Relaxed structures from a DFT study of a free-standing (100) film of 6 cation layers cut from β (C2/m) Ga2O3; indexed on a 12.2 × 3.0 × 5.8 Å cell, at -2% biaxial strain, bare

They can include metastable forms, forms that only their symmetry keeps from distorting, and reference structures, such as a clean host or a free molecule. Many lattices were held, and may come from another functional. Learned potentials proposed many of the starting structures, and made any amorphous part.

A bulk crystal (Ga2O3), relaxed in r2SCAN+rVV10 with the lattice of the film's plane held:
{"group": "C2/m", "cell": {"a": 12.5, "b": 2.981, "c": 5.697, "beta": 102.87}, "sites": [["Ga", "4i", 0.0877, 0, 0.792], ["Ga", "4i", 0.16, 0.5, 0.3142], ["O", "4i", 0.0001, 0.5, 0.7423], ["O", "4i", 0.1657, 0, 0.1041], ["O", "4i", 0.1738, 0, 0.5641]]}

A film (12 Ga and 18 O atoms), relaxed in r2SCAN+rVV10:
30
Lattice="2.9812 0 0 0 5.6968 0 0 0 30.4" pbc="T T F"
O 2.979 3.154 7.02
O 2.979 5.655 7.039
Ga 1.488 4.402 7.295
Ga 2.979 1.561 7.972
O 1.488 1.571 9.067
O 1.488 4.378 9.2
Ga 2.979 4.412 10.253
Ga 1.488 1.488 11.034
O 2.979 0.284 11.165
O 2.979 2.847 11.235
O 1.488 1.701 13.091
O 1.488 4.285 13.169
Ga 2.979 3.064 13.27
Ga 1.488 0.151 14.117
O 2.979 0.185 15.185
O 2.979 2.958 15.215
Ga 1.489 2.991 16.283
Ga 2.979 0.078 17.13
O 1.488 4.554 17.231
O 1.488 1.442 17.309
O 2.979 0.296 19.165
O 2.979 2.858 19.235
Ga 1.488 1.655 19.366
Ga 2.979 4.428 20.147
O 1.488 4.462 21.2
O 1.488 1.572 21.333
Ga 2.978 1.581 22.428
Ga 1.488 4.438 23.105
O 2.978 3.185 23.36
O 2.978 5.686 23.38
